Relaxed structures: Pm-3m BaNbO3(100) on Pm-3m BaMoO3(100)

5 cells of BaNbO3(100) on 5 of BaMoO3(100), with [01-2] along [012]; the film is strained by −1.4% and −1.4% in the plane and +1.0% along its normal. The learned potential PET-MAD placed the film on the substrate, for up to three pairs of terminations. DFT then relaxed up to 6 Å on each side of the interface, with the rest of the substrate held and the rest of the film rigid, and the same atoms of each slab alone.

The interface (30 Ba, 15 Mo, 15 Nb and 90 O atoms), relaxed in r2SCAN+rVV10:
150
Lattice="4.0299 8.0599 0 -8.0599 4.0299 0 0 0 35.84" pbc="T T F"
O -2.015 2.011 6.641
O -6.045 6.041 6.641
O -2.015 6.041 6.641
O 2.015 6.041 6.641
O -2.015 10.071 6.641
Ba -4.028 4.027 6.723
Ba 0.002 4.027 6.723
Ba -4.028 8.057 6.723
Ba 0.002 8.057 6.723
Ba -4.028 12.087 6.723
O 0.001 2.013 8.634
O -6.042 4.027 8.633
O -2.012 4.027 8.633
O -4.029 6.043 8.634
O 0.001 6.043 8.634
O -6.042 8.057 8.633
O -2.012 8.057 8.633
O 2.018 8.057 8.633
O -4.029 10.073 8.634
O 0.001 10.073 8.634
Mo -2.015 2.013 8.651
Mo -6.045 6.042 8.651
Mo -2.015 6.042 8.651
Mo 2.015 6.042 8.651
Mo -2.015 10.072 8.651
O -2.013 2.016 10.686
Ba -4.033 4.026 10.689
Ba -0.003 4.026 10.689
O -6.043 6.046 10.686
O -2.013 6.046 10.686
O 2.017 6.046 10.686
Ba -4.033 8.056 10.689
Ba -0.003 8.056 10.689
Ba 4.027 8.056 10.689
O -2.013 10.076 10.686
Mo -2.028 2.002 12.671
O 0 2.006 12.678
O -6.039 4.03 12.677
O -2.024 4.029 12.678
Mo -6.033 6.032 12.671
O -4.03 6.045 12.652
Mo -2.027 6.058 12.671
O -0.001 6.053 12.678
Mo 2.028 6.057 12.671
O -6.037 8.06 12.678
O -2.021 8.06 12.677
O 2.015 8.06 12.652
O -4.03 10.08 12.677
Mo -2.015 10.075 12.727
O 0 10.069 12.677
Ba 0 4.03 14.648
O -2.078 1.943 14.665
O -5.973 5.983 14.665
O -2.088 6.108 14.665
O 2.077 6.118 14.665
O -2.015 10.075 14.74
Ba 0.002 0.009 14.764
Ba -4.022 4.028 14.764
Ba -4.039 8.063 14.764
Ba -0.003 8.052 14.764
O 0.064 2.039 16.506
O -1.991 3.967 16.505
O 1.991 4.095 16.506
O -0.065 6.022 16.506
Mo -1.893 2.01 16.725
Mo -2.022 5.923 16.725
O -4.03 6.045 16.674
Mo 1.892 6.052 16.725
Mo -6.039 6.168 16.725
O 2.015 8.06 16.674
Mo -2.015 10.076 16.688
O -5.852 4.037 16.891
O -2.209 8.055 16.891
O 0.006 9.882 16.891
O -4.036 10.27 16.891
O -1.494 2.648 18.762
Nb -5.56 4.769 18.832
O 1.493 5.416 18.762
O -1.385 5.525 18.762
O -6.677 6.569 18.762
Nb -2.501 7.325 18.832
Nb 0.736 9.591 18.832
Nb -4.767 10.563 18.832
Nb 0 4.032 18.875
O -4.349 3.194 19.154
O -7.223 3.713 19.154
O -0.838 8.381 19.154
O -3.711 8.9 19.154
O -4.03 6.048 19.259
O 2.015 8.062 19.259
O 0 4.032 20.807
Ba -0.404 1.213 20.928
Ba -2.819 4.436 20.928
Ba 0.403 6.851 20.928
Ba -5.242 7.659 20.928
O -3.188 1.644 21.04
O -5.672 4.875 21.039
O 3.187 6.42 21.04
O -2.389 7.22 21.04
Ba -2.015 10.077 20.974
Nb -3.215 1.626 23.013
Nb -5.654 4.847 23.013
Nb 3.214 6.439 23.013
Nb -2.407 7.247 23.013
O 1.207 2.425 23.053
O -1.608 2.825 23.053
O -4.431 3.23 23.067
O -7.258 3.631 23.067
Nb -0.001 4.032 23.064
O 1.607 5.24 23.053
O -1.208 5.64 23.053
O -4.03 6.047 23.069
O 2.014 8.062 23.069
O -0.803 8.463 23.067
O -3.63 8.865 23.067
Ba -0.404 1.211 25.069
O -3.224 1.615 25.098
O 0 4.033 25.098
Ba -2.822 4.435 25.069
O -5.642 4.839 25.098
O 3.224 6.451 25.098
Ba 0.402 6.853 25.069
O -2.418 7.257 25.098
Ba -5.24 7.659 25.069
Ba -2.016 10.077 25.069
Nb -3.224 1.616 27.164
O 1.209 2.422 27.168
O -1.612 2.824 27.169
O -4.433 3.228 27.168
O -7.254 3.63 27.169
Nb 0 4.034 27.164
Nb -5.642 4.84 27.164
O 1.612 5.242 27.169
O -1.209 5.646 27.168
O -4.03 6.048 27.169
Nb 3.224 6.452 27.164
Nb -2.418 7.258 27.164
O 2.015 8.064 27.168
O -0.806 8.466 27.169
O -3.627 8.87 27.168
Ba -0.398 1.215 29.147
Ba -2.816 4.439 29.147
Ba 0.408 6.857 29.147
Ba -5.234 7.663 29.147
Ba -2.01 10.081 29.147
O -0.003 4.03 29.204
O -5.645 4.836 29.204
O 3.22 6.448 29.204
O -2.421 7.254 29.204
O 0.803 9.672 29.204

The strained slab of Pm-3m BaNbO3(100) alone (15 Ba, 15 Nb and 45 O atoms), relaxed in r2SCAN+rVV10:
75
Lattice="4.0299 8.0599 0 -8.0599 4.0299 0 0 0 24" pbc="T T F"
O 1.209 2.422 6.877
O -1.613 2.825 6.877
O -4.433 3.228 6.877
O -7.255 3.631 6.877
O 1.611 5.243 6.877
O -1.209 5.646 6.877
O -4.031 6.049 6.877
O 2.015 8.064 6.877
O -0.806 8.467 6.877
O -3.627 8.87 6.877
Nb -3.224 1.616 6.959
Nb 0 4.034 6.959
Nb -5.642 4.84 6.959
Nb 3.224 6.452 6.959
Nb -2.418 7.258 6.959
Ba -0.404 1.212 8.864
O -3.225 1.615 8.901
O -0.001 4.033 8.901
Ba -2.822 4.436 8.865
O -5.643 4.839 8.901
O 3.223 6.451 8.901
Ba 0.402 6.854 8.865
O -2.419 7.257 8.901
Ba -5.239 7.66 8.864
Ba -2.016 10.078 8.865
Nb -3.224 1.615 10.974
O 1.209 2.421 10.972
O -1.612 2.824 10.972
O -4.433 3.227 10.972
O -7.254 3.63 10.972
Nb 0 4.032 10.974
Nb -5.642 4.839 10.974
O 1.612 5.241 10.972
O -1.209 5.645 10.972
O -4.03 6.048 10.972
Nb 3.224 6.451 10.974
Nb -2.418 7.256 10.974
O 2.015 8.063 10.972
O -0.806 8.466 10.972
O -3.627 8.869 10.972
Ba -0.403 1.211 13.008
O -3.224 1.615 13.036
O 0 4.033 13.036
Ba -2.821 4.435 13.008
O -5.642 4.839 13.036
O 3.224 6.45 13.036
Ba 0.403 6.853 13.008
O -2.418 7.256 13.036
Ba -5.239 7.659 13.008
Ba -2.015 10.077 13.008
Nb -3.224 1.616 15.103
O 1.21 2.422 15.107
O -1.612 2.824 15.107
O -4.432 3.228 15.107
O -7.254 3.63 15.107
Nb 0 4.034 15.103
Nb -5.642 4.84 15.103
O 1.612 5.242 15.107
O -1.208 5.646 15.107
O -4.03 6.048 15.107
Nb 3.224 6.452 15.103
Nb -2.418 7.258 15.103
O 2.015 8.064 15.107
O -0.806 8.466 15.107
O -3.626 8.87 15.107
Ba -0.398 1.215 17.085
O -0.003 4.03 17.142
Ba -2.816 4.439 17.085
O -5.645 4.836 17.142
O 3.221 6.448 17.142
Ba 0.408 6.857 17.085
O -2.421 7.254 17.142
Ba -5.234 7.663 17.085
O 0.803 9.672 17.142
Ba -2.01 10.081 17.085

The interface (30 Ba, 15 Mo, 15 Nb and 90 O atoms), relaxed in r2SCAN+rVV10:
150
Lattice="4.0299 8.0599 0 -8.0599 4.0299 0 0 0 38.4" pbc="T T F"
O -2.015 2.011 7.659
Ba -4.028 4.027 7.74
Ba 0.002 4.027 7.74
O -6.045 6.041 7.659
O -2.015 6.041 7.659
O 2.015 6.041 7.659
Ba -4.028 8.057 7.74
Ba 0.002 8.057 7.74
O -2.015 10.071 7.659
Ba -4.028 12.087 7.74
Mo -2.015 2.013 9.669
O 0.001 2.013 9.652
O -6.042 4.027 9.651
O -2.012 4.027 9.651
Mo -6.045 6.042 9.669
O -4.029 6.043 9.652
Mo -2.015 6.042 9.669
O 0.001 6.043 9.652
Mo 2.015 6.042 9.669
O -6.042 8.057 9.651
O -2.012 8.057 9.651
O 2.018 8.057 9.651
O -4.029 10.073 9.652
Mo -2.015 10.072 9.669
O 0.001 10.073 9.652
O -2.013 2.016 11.704
Ba -4.033 4.026 11.707
Ba -0.003 4.026 11.707
O -6.043 6.046 11.704
O -2.013 6.046 11.704
O 2.017 6.046 11.704
Ba -4.033 8.056 11.707
Ba -0.003 8.056 11.707
Ba 4.027 8.056 11.707
O -2.013 10.076 11.704
Mo -2.023 1.998 13.673
O 0.003 2.002 13.689
O -6.043 4.013 13.697
O -2.026 4.025 13.688
Mo -6.03 6.035 13.674
O -4.031 6.043 13.697
Mo -2.031 6.051 13.672
O -0.003 6.054 13.689
Mo 2.023 6.059 13.673
O -6.035 8.061 13.69
O -2.018 8.074 13.696
O 2.015 8.059 13.697
O -4.015 10.076 13.696
Mo -2.016 10.073 13.687
O -0.016 10.071 13.697
Ba 0.001 4.025 15.649
O -2.065 2.021 15.665
O -6.054 5.992 15.669
O 2.065 6.035 15.666
O -2.009 6.093 15.663
Ba -4.082 3.964 15.815
Ba -3.984 8.119 15.812
Ba -0.062 8.106 15.809
O -2.016 10.07 15.807
Ba -3.967 12.038 15.818
Mo -1.922 1.978 17.629
Mo -2.047 5.946 17.624
Mo -6.009 6.139 17.634
Mo 1.915 6.077 17.63
O 0.016 2.063 17.693
O -1.965 4.009 17.688
O 1.961 4.045 17.692
O -0.02 5.989 17.686
O -4.03 6.041 17.768
O 2.011 8.057 17.768
O -4.002 2.003 17.865
O -6.038 4.053 17.864
O -2.02 8.024 17.866
O -4.061 10.074 17.865
Mo -2.017 10.065 17.965
Ba -0.008 4.007 19.865
Ba -5.594 4.711 20.424
Ba -2.494 7.309 20.427
Ba 0.707 9.571 20.421
O -2.023 10.044 20.355
Ba -4.754 10.5 20.43
O -0.474 1.211 20.561
O -2.794 4.456 20.561
O 0.455 6.777 20.558
O -5.288 7.556 20.558
Nb -0.422 1.205 22.446
Nb -2.799 4.403 22.446
Nb 0.4 6.781 22.447
Nb -5.283 7.611 22.447
O -4.427 3.171 22.476
O -0.832 8.409 22.472
O -3.654 8.844 22.471
Nb -2.024 10.039 22.463
O -3.22 11.666 22.475
O -1.63 2.79 22.57
O 1.608 5.194 22.566
O -1.213 5.612 22.566
O -4.04 6.008 22.553
O -6.869 6.404 22.57
O 2.004 8.023 22.553
O -2.026 10.037 24.501
O -0.411 1.16 24.564
Ba -0.011 3.993 24.552
O -2.842 4.393 24.564
Ba -5.648 4.802 24.558
O 0.389 6.824 24.562
Ba -2.433 7.213 24.558
O -5.238 7.623 24.562
Ba 0.799 9.63 24.558
Ba -4.85 10.445 24.558
Nb -0.414 1.172 26.607
O -1.623 2.783 26.613
O -4.445 3.187 26.614
Nb -2.831 4.396 26.607
O 1.601 5.201 26.613
O -1.221 5.605 26.614
O -4.041 6.007 26.613
O -6.863 6.411 26.614
Nb 0.393 6.814 26.607
Nb -5.249 7.62 26.607
O 2.003 8.023 26.614
O -0.817 8.425 26.613
O -3.639 8.829 26.614
Nb -2.025 10.037 26.607
O -3.235 11.649 26.613
O -0.416 1.17 28.688
Ba -0.014 3.993 28.713
O -2.834 4.394 28.688
Ba -5.656 4.799 28.713
O 0.39 6.812 28.688
Ba -2.432 7.217 28.713
O -5.252 7.618 28.688
Ba 0.792 9.635 28.713
O -2.028 10.036 28.688
Ba -4.85 10.441 28.713
Nb -0.419 1.173 30.642
Nb -2.837 4.397 30.642
Nb 0.387 6.815 30.642
Nb -5.255 7.621 30.642
Nb -2.031 10.039 30.642
O -1.623 2.788 30.715
O -4.448 3.186 30.719
O 1.601 5.206 30.715
O -1.224 5.604 30.719
O -4.041 6.012 30.715
O -6.866 6.41 30.719
O 2 8.022 30.719
O -0.817 8.43 30.715
O -3.642 8.828 30.719
O -3.235 11.654 30.715

The strained slab of Pm-3m BaNbO3(100) alone (15 Ba, 15 Nb and 45 O atoms), relaxed in r2SCAN+rVV10:
75
Lattice="4.0299 8.0599 0 -8.0599 4.0299 0 0 0 24" pbc="T T F"
O -0.415 1.165 6.912
Ba -0.009 3.987 6.892
O -2.833 4.388 6.912
Ba -5.651 4.794 6.892
O 0.391 6.807 6.912
Ba -2.427 7.212 6.891
O -5.251 7.612 6.912
Ba 0.797 9.629 6.892
O -2.027 10.03 6.912
Ba -4.845 10.435 6.892
Nb -0.414 1.165 8.898
O -1.623 2.777 8.902
O -4.444 3.18 8.902
Nb -2.832 4.389 8.898
O 1.601 5.196 8.902
O -1.22 5.598 8.902
O -4.041 6.001 8.902
O -6.862 6.404 8.902
Nb 0.392 6.807 8.898
Nb -5.25 7.613 8.898
O 2.004 8.016 8.902
O -0.817 8.419 8.902
O -3.638 8.822 8.902
Nb -2.026 10.031 8.898
O -3.235 11.643 8.902
O -0.414 1.165 10.96
Ba -0.011 3.986 11.019
O -2.832 4.389 10.959
Ba -5.653 4.793 11.019
O 0.392 6.807 10.96
Ba -2.429 7.21 11.019
O -5.25 7.613 10.96
Ba 0.795 9.628 11.019
O -2.026 10.031 10.959
Ba -4.847 10.434 11.019
Nb -0.414 1.166 13.029
O -1.623 2.777 13.035
O -4.445 3.181 13.036
Nb -2.832 4.389 13.029
O 1.601 5.195 13.035
O -1.221 5.599 13.036
O -4.041 6.001 13.035
O -6.863 6.405 13.036
Nb 0.392 6.808 13.029
Nb -5.25 7.614 13.029
O 2.003 8.017 13.036
O -0.817 8.419 13.035
O -3.639 8.823 13.036
Nb -2.026 10.031 13.029
O -3.235 11.643 13.035
O -0.416 1.164 15.11
Ba -0.014 3.987 15.136
O -2.834 4.388 15.11
Ba -5.656 4.793 15.136
O 0.39 6.806 15.11
Ba -2.432 7.211 15.136
O -5.252 7.612 15.11
Ba 0.792 9.629 15.136
O -2.028 10.03 15.11
Ba -4.85 10.435 15.136
Nb -0.419 1.167 17.064
O -1.623 2.782 17.137
O -4.448 3.18 17.141
Nb -2.837 4.391 17.064
O 1.601 5.2 17.137
O -1.224 5.598 17.141
O -4.041 6.006 17.137
O -6.866 6.404 17.141
Nb 0.387 6.809 17.064
Nb -5.255 7.615 17.064
O 2 8.016 17.141
O -0.817 8.424 17.137
O -3.642 8.822 17.141
Nb -2.031 10.033 17.064
O -3.235 11.648 17.137

The interface (30 Ba, 15 Mo, 15 Nb and 90 O atoms), relaxed in r2SCAN+rVV10:
150
Lattice="4.0299 8.0599 0 -8.0599 4.0299 0 0 0 36" pbc="T T F"
O -4.029 2.014 6.505
O 0 2.014 6.505
O -6.043 4.027 6.503
O -2.013 4.027 6.503
O -4.029 6.044 6.505
O 0 6.044 6.505
O -6.043 8.057 6.503
O -2.013 8.057 6.503
O 2.017 8.057 6.503
O -4.029 10.074 6.505
Mo -2.014 2.017 6.59
Mo -6.044 6.047 6.59
Mo -2.014 6.047 6.59
Mo 2.016 6.047 6.59
Mo -2.014 10.077 6.59
O -2.013 2.012 8.523
Ba -4.032 4.029 8.458
Ba -0.002 4.029 8.458
O -6.043 6.042 8.523
O -2.013 6.042 8.523
O 2.017 6.042 8.523
Ba -4.032 8.059 8.458
Ba -0.002 8.059 8.458
Ba 4.028 8.058 8.458
O -2.013 10.072 8.523
O -4.029 2.014 10.54
O 0.001 2.014 10.54
O -6.042 4.029 10.54
O -2.012 4.029 10.54
O -4.029 6.044 10.54
O 0.001 6.044 10.54
O -6.042 8.059 10.54
O -2.012 8.059 10.54
O 2.018 8.059 10.54
O -4.029 10.074 10.54
Mo -2.015 2.015 10.552
Mo -6.045 6.045 10.552
Mo -2.015 6.045 10.552
Mo 2.015 6.045 10.552
Mo -2.015 10.075 10.552
O -2.01 2.017 12.511
Ba -8.058 4.03 12.521
Ba -4.025 4.043 12.535
Ba 0.017 4.032 12.548
O -2.013 6.045 12.523
Ba -0.001 8.046 12.535
Ba -4.044 8.058 12.547
O -2.016 10.071 12.51
O 2.006 6.028 12.551
O -6.033 6.061 12.55
O -4.028 2.014 14.497
O -6.006 4.007 14.53
O -2.01 4.032 14.537
O -2.013 8.058 14.535
O 1.982 8.081 14.532
O -4.014 10.074 14.548
Mo -2.042 2.015 14.552
O -0.01 2.016 14.551
Mo -6.032 6.004 14.599
Mo -2.013 6.047 14.581
O -0.005 6.034 14.611
O -4.018 6.056 14.605
Mo 2.011 6.087 14.601
Mo -1.985 10.071 14.553
O -6.043 8.06 14.693
Ba -8.052 4.034 16.386
O -2.085 2.067 16.462
Ba 0.047 3.888 16.476
O -2.013 6.05 16.544
Ba -4.082 8.197 16.485
O -1.946 10.02 16.457
Ba -3.942 4.114 16.631
Ba -0.076 7.972 16.644
O -6.149 5.774 16.928
O 2.148 6.316 16.932
O -8.026 4.032 18.995
Nb -6.368 5.358 18.962
Nb 2.398 6.73 18.966
O 0.415 2.873 19.144
O -5.172 3.667 19.09
O 1.211 8.423 19.093
O -4.378 9.218 19.14
O -2.422 3.259 19.248
O 0.756 5.611 19.213
O -4.717 6.479 19.2
O -1.535 8.831 19.242
Nb -3.991 2.016 19.314
Nb -0.844 4.454 19.435
Nb -3.113 7.634 19.425
O -1.978 6.045 19.467
Ba -1.121 1.505 21.082
Ba -2.837 10.583 21.075
O -3.997 2.016 21.242
O -6.421 5.266 21.152
O 2.462 6.825 21.154
Ba -6.007 8.059 21.178
O -0.774 4.36 21.321
Ba -3.674 4.824 21.251
Ba -0.288 7.268 21.255
O -3.185 7.731 21.315
Nb -3.994 2.016 23.31
O 0.439 2.812 23.32
O -2.388 3.222 23.328
O -5.215 3.631 23.285
O -8.024 4.03 23.261
Nb -0.777 4.42 23.34
Nb -6.419 5.246 23.256
O 0.847 5.635 23.299
O -1.979 6.045 23.313
O -4.805 6.456 23.297
Nb 2.461 6.843 23.255
Nb -3.181 7.671 23.338
O 1.257 8.459 23.285
O -1.57 8.869 23.327
O -4.397 9.278 23.318
Ba -1.173 1.612 25.335
Ba -3.591 4.836 25.335
Ba -0.367 7.254 25.335
Ba -6.009 8.06 25.335
Ba -2.785 10.478 25.335
O -3.994 2.016 25.364
O -0.77 4.434 25.364
O -6.412 5.239 25.364
O 2.454 6.851 25.364
O -3.188 7.657 25.364
Nb -3.994 2.017 27.43
O 0.439 2.823 27.435
O -2.382 3.225 27.435
O -5.203 3.629 27.435
O -8.024 4.031 27.435
Nb -0.77 4.435 27.43
Nb -6.412 5.241 27.43
O 0.842 5.643 27.435
O -1.979 6.047 27.435
O -4.8 6.449 27.435
Nb 2.454 6.853 27.43
Nb -3.188 7.659 27.43
O 1.245 8.465 27.435
O -1.576 8.867 27.435
O -4.397 9.271 27.435
Ba -1.168 1.616 29.413
Ba -3.586 4.84 29.413
Ba -0.362 7.258 29.413
Ba -6.004 8.064 29.413
Ba -2.78 10.482 29.413
O -3.997 2.013 29.47
O -0.773 4.431 29.47
O -6.415 5.237 29.47
O 2.451 6.849 29.47
O -3.191 7.655 29.47
